Relaxed structures: CuF3

In CuF3, one Cu atom in 8 was replaced by Cd or Au. All runs used one cell of 32 atoms, in which the atoms and the lattice relaxed.

CuF3 (R-3c), relaxed in vdW-DF2 (VASP):
{"group": "R-3c", "cell": {"a": 5.067, "c": 13.411}, "sites": [["Cu", "6b", 0, 0, 0], ["F", "18e", 0, 0.3826, 0.25]]}

Cd substituting for Cu in CuF3 (R-3c), 1 in 8, relaxed in r2SCAN (VASP):
{"group": "R-3", "cell": {"a": 9.955, "c": 13.415}, "sites": [["Cd", "3b", 0, 0, 0.5], ["Cu", "3a", 0, 0, 0], ["Cu", "9d", 0, 0.5, 0.5], ["Cu", "9e", 0, 0.5, 0], ["F", "18f", 0.0086, 0.8081, 0.7507], ["F", "18f", 0.0146, 0.8365, 0.4013], ["F", "18f", 0.0166, 0.7039, 0.2405], ["F", "18f", 0.0397, 0.1689, 0.9194]]}

Cd substituting for Cu in CuF3 (R-3c), 1 in 8, relaxed in PBEsol (VASP):
{"group": "R-3", "cell": {"a": 10.131, "c": 13.262}, "sites": [["Cd", "3b", 0, 0, 0.5], ["Cu", "3a", 0, 0, 0], ["Cu", "9d", 0, 0.5, 0.5], ["Cu", "9e", 0, 0.5, 0], ["F", "18f", 0.0073, 0.8028, 0.7462], ["F", "18f", 0.0116, 0.7074, 0.2392], ["F", "18f", 0.0202, 0.841, 0.4044], ["F", "18f", 0.0436, 0.1679, 0.9184]]}

Cd substituting for Cu in CuF3 (R-3c), 1 in 8, relaxed in vdW-DF2 (VASP):
{"group": "R-3", "cell": {"a": 10.098, "c": 13.828}, "sites": [["Cd", "3b", 0, 0, 0.5], ["Cu", "3a", 0, 0, 0], ["Cu", "9d", 0, 0.5, 0.5], ["Cu", "9e", 0, 0.5, 0], ["F", "18f", 0.0074, 0.8154, 0.751], ["F", "18f", 0.0092, 0.8302, 0.4021], ["F", "18f", 0.0139, 0.6514, 0.9076], ["F", "18f", 0.0311, 0.1692, 0.9194]]}

Au substituting for Cu in CuF3 (R-3c), 1 in 8, relaxed in r2SCAN (VASP):
{"group": "R-3", "cell": {"a": 9.988, "c": 13.237}, "sites": [["Au", "3b", 0, 0, 0.5], ["Cu", "3a", 0, 0, 0], ["Cu", "9d", 0, 0.5, 0.5], ["Cu", "9e", 0, 0.5, 0], ["F", "18f", 0.0023, 0.2013, 0.2525], ["F", "18f", 0.0094, 0.1619, 0.5849], ["F", "18f", 0.0111, 0.7033, 0.2473], ["F", "18f", 0.0406, 0.1701, 0.9164]]}

Au substituting for Cu in CuF3 (R-3c), 1 in 8, relaxed in PBEsol (VASP):
{"group": "R-3", "cell": {"a": 10.108, "c": 13.177}, "sites": [["Au", "3b", 0, 0, 0.5], ["Cu", "3a", 0, 0, 0], ["Cu", "9d", 0, 0.5, 0.5], ["Cu", "9e", 0, 0.5, 0], ["F", "18f", 0.0004, 0.7969, 0.7469], ["F", "18f", 0.0025, 0.8445, 0.4142], ["F", "18f", 0.0093, 0.7064, 0.2458], ["F", "18f", 0.042, 0.1689, 0.9168]]}

Au substituting for Cu in CuF3 (R-3c), 1 in 8, relaxed in vdW-DF2 (VASP):
{"group": "R-3", "cell": {"a": 10.155, "c": 13.648}, "sites": [["Au", "3b", 0, 0, 0.5], ["Cu", "3a", 0, 0, 0], ["Cu", "9d", 0, 0.5, 0.5], ["Cu", "9e", 0, 0.5, 0], ["F", "18f", 0.0024, 0.1947, 0.2519], ["F", "18f", 0.0099, 0.6965, 0.2476], ["F", "18f", 0.0111, 0.1657, 0.5851], ["F", "18f", 0.0322, 0.1696, 0.9167]]}
